Relaxed structures: P63/mmc Ti(0001) on C2/c LiTa3O8(110)

10 cells of Ti(0001) on 2 of LiTa3O8(110), with [1-100] along [001]; the film is strained by +1.4% and −1.0% in the plane and −0.1% along its normal. The learned potential PET-MAD placed the film on the substrate, for up to three pairs of terminations. DFT then relaxed up to 6 Å on each side of the interface, with the rest of the substrate held and the rest of the film rigid, and the same atoms of each slab alone.

The interface (Li12O96Ta36Ti50), relaxed in r2SCAN+rVV10:
194
Lattice="5.0269 0 0 -0.1262 14.8423 0 0 0 46.08" pbc="T T F"
O 1.553 0.21 6.913
O 1.49 7.631 6.913
O 4.385 1.633 8.257
O 4.321 9.054 8.257
Ta 0.987 0.637 8.478
Ta 0.924 8.058 8.478
O 1.822 2.465 8.903
O 1.759 9.886 8.903
O -0.049 6.377 8.999
O -0.112 13.798 8.999
Li 0.864 4.193 9.161
Li 0.801 11.615 9.161
O 2.62 0.104 9.688
O 4.011 4.068 9.697
O 2.557 7.525 9.688
O 3.948 11.489 9.697
Ta 3.462 2.24 9.801
Ta 3.399 9.661 9.801
Ta 3.546 5.955 10.149
Ta 3.483 13.376 10.149
O 1.813 5.09 10.717
O 1.75 12.511 10.717
O 0.058 1.329 10.771
O -0.005 8.75 10.771
O 2.62 2.249 11.596
O 2.557 9.671 11.596
O 4.388 6.093 11.795
O 4.325 13.514 11.795
Ta 1.045 1.495 12.392
Ta 0.982 8.916 12.392
Ta 1.056 5.082 12.521
Ta 0.993 12.503 12.521
O 0.29 3.396 12.582
O 1.878 7.146 12.616
O 0.227 10.818 12.582
O 1.815 14.568 12.616
O 4.471 0.894 13.395
O 4.408 8.316 13.395
O 2.642 4.855 13.466
O 2.579 12.276 13.466
Li 3.581 3.031 13.725
Li 3.518 10.452 13.725
Ta 3.535 6.64 13.76
Ta 3.472 14.061 13.76
O 0.128 5.745 14.193
O 0.065 13.166 14.193
O 1.831 1.994 14.289
O 1.768 9.415 14.289
O 2.818 6.895 15.467
O 2.755 14.316 15.467
O 4.52 3.144 15.563
O 4.457 10.565 15.563
Ta 1.113 2.248 15.995
Li 1.067 5.857 16.031
Ta 1.05 9.67 15.995
Li 1.004 13.279 16.031
O 2.007 4.034 16.289
O 1.944 11.455 16.289
O 0.24 0.573 16.361
O 0.177 7.994 16.361
O 2.782 1.715 17.095
O 2.719 9.136 17.095
O 4.344 5.513 17.161
O 4.281 12.934 17.161
Ta 3.626 3.79 17.253
Ta 3.581 7.387 17.279
Ta 3.563 11.211 17.253
Ta 3.518 14.808 17.279
O 0.268 2.819 17.997
O 0.205 10.241 17.997
O 1.958 6.609 18.058
O 1.894 14.03 18.058
O 4.506 0.136 19.029
O 2.754 3.768 18.968
O 4.443 7.558 19.029
O 2.691 11.189 18.968
Ta 1.131 2.99 19.747
Ta 1.067 10.412 19.747
Ta 1.085 6.587 19.773
Ta 1.022 14.008 19.773
O 1.993 1.241 19.931
O 0.367 4.864 19.866
O 1.93 8.662 19.931
O 0.304 12.286 19.866
O 4.534 2.383 20.666
O 2.705 6.343 20.737
O 4.471 9.804 20.666
O 2.642 13.764 20.737
Ta 3.662 0.707 21.031
Li 3.644 4.519 20.995
Ta 3.599 8.129 21.031
Li 3.581 11.941 20.995
O 0.191 7.233 21.463
O 0.128 14.654 21.463
O 1.894 3.482 21.559
O 1.831 10.903 21.559
O 2.944 0.962 22.737
O 2.881 8.383 22.737
O 4.583 4.632 22.833
O 4.52 12.053 22.833
Ta 1.176 3.737 23.266
Li 1.131 7.346 23.301
Ta 1.113 11.158 23.266
Li 1.067 14.767 23.301
O 0.304 2.061 23.631
O 2.07 5.522 23.56
O 0.24 9.483 23.631
O 2.007 12.943 23.56
O 2.861 3.177 24.289
O 2.768 10.626 24.356
Ta 3.688 1.446 24.501
Ta 3.734 5.254 24.509
O 4.398 7.019 24.473
Ta 3.632 8.88 24.462
Ta 3.668 12.655 24.541
O 4.328 14.432 24.511
O 0.361 4.416 25.248
O 2.005 8.008 25.235
O 0.239 11.835 25.364
O 2.215 0.575 25.597
O 3.003 5.051 26.335
O 4.302 9.152 26.265
O 2.785 12.717 26.27
O 4.442 1.722 26.366
O 1.984 2.794 26.752
Ta 1.019 8.331 26.785
O 1.663 10.229 26.859
Li 3.561 14.307 26.917
Ta 1.128 1.071 27.1
O 0.388 6.564 27.119
Ta 1.122 4.677 27.273
Ta 1.227 12.124 27.288
O 0.388 14.055 27.268
Li 3.529 6.513 27.456
Ta 3.747 3.329 27.621
Ta 3.293 9.899 28.036
O 2.402 7.957 28.099
O 4.694 11.476 28.567
O 4.57 4.942 28.68
O 4.898 8.667 28.709
O 2.144 0.907 28.79
O 4.775 2.073 28.836
O 2.117 3.834 28.931
O 2.099 13.027 28.891
Ti 0.632 6.877 29.486
Ti 2.987 11.562 29.948
Ti 3.028 5.291 30.029
Ti 0.597 9.979 30.024
Ti 3.034 2.378 30.052
Ti 0.496 3.856 30.147
Ti 3.168 8.308 30.076
Ti 0.407 12.852 30.057
Ti 2.819 14.368 30.139
Ti 0.486 0.926 30.253
Ti 1.273 5.5 32.2
Ti 1.211 8.369 32.18
Ti 3.75 3.891 32.342
Ti 3.865 6.828 32.254
Ti 3.785 9.906 32.294
Ti 1.238 11.32 32.333
Ti 3.727 12.853 32.319
Ti 3.75 0.925 32.393
Ti 1.31 2.406 32.382
Ti 1.197 14.233 32.393
Ti 0.534 0.918 34.623
Ti 3.035 2.402 34.623
Ti 0.509 3.886 34.623
Ti 3.01 5.37 34.623
Ti 0.483 6.855 34.623
Ti 2.984 8.339 34.623
Ti 0.458 9.823 34.623
Ti 2.959 11.307 34.623
Ti 0.433 12.792 34.623
Ti 2.934 14.276 34.623
Ti 3.837 0.939 36.976
Ti 1.311 2.423 36.976
Ti 3.812 3.907 36.976
Ti 1.286 5.391 36.976
Ti 3.786 6.876 36.976
Ti 1.26 8.36 36.976
Ti 3.761 9.844 36.976
Ti 1.235 11.328 36.976
Ti 3.736 12.812 36.976
Ti 1.21 14.297 36.976
Ti 0.518 0.922 39.145
Ti 3.019 2.406 39.145
Ti 0.493 3.89 39.145
Ti 2.993 5.375 39.145
Ti 0.467 6.859 39.145
Ti 2.968 8.343 39.145
Ti 0.442 9.828 39.145
Ti 2.943 11.312 39.145
Ti 0.417 12.796 39.145
Ti 2.918 14.28 39.145

The strained slab of P63/mmc Ti(0001) alone (Ti50), relaxed in r2SCAN+rVV10:
50
Lattice="5.0269 0 0 -0.1262 14.8423 0 0 0 22.4" pbc="T T F"
Ti 0.607 0.741 6.697
Ti 3.105 2.227 6.698
Ti 0.579 3.709 6.7
Ti 3.079 5.192 6.696
Ti 0.555 6.678 6.696
Ti 3.055 8.162 6.7
Ti 0.529 9.647 6.698
Ti 3.029 11.131 6.695
Ti 0.504 12.616 6.699
Ti 3.004 14.098 6.697
Ti 3.915 0.757 8.843
Ti 1.387 2.241 8.846
Ti 3.888 3.727 8.847
Ti 1.363 5.211 8.845
Ti 3.865 6.692 8.844
Ti 1.335 8.178 8.846
Ti 3.838 9.665 8.846
Ti 1.314 11.147 8.845
Ti 3.813 12.63 8.845
Ti 1.287 14.116 8.847
Ti 0.619 0.729 11.202
Ti 3.119 2.213 11.202
Ti 0.593 3.697 11.202
Ti 3.094 5.181 11.202
Ti 0.568 6.665 11.202
Ti 3.069 8.15 11.202
Ti 0.543 9.634 11.202
Ti 3.044 11.118 11.202
Ti 0.518 12.602 11.202
Ti 3.019 14.087 11.202
Ti 3.921 0.749 13.554
Ti 1.395 2.234 13.554
Ti 3.896 3.718 13.554
Ti 1.37 5.202 13.554
Ti 3.871 6.686 13.554
Ti 1.345 8.171 13.554
Ti 3.846 9.655 13.554
Ti 1.32 11.139 13.554
Ti 3.821 12.623 13.554
Ti 1.295 14.107 13.554
Ti 0.602 0.733 15.723
Ti 3.103 2.217 15.723
Ti 0.577 3.701 15.723
Ti 3.078 5.186 15.723
Ti 0.552 6.67 15.723
Ti 3.053 8.154 15.723
Ti 0.527 9.638 15.723
Ti 3.028 11.122 15.723
Ti 0.501 12.607 15.723
Ti 3.002 14.091 15.723
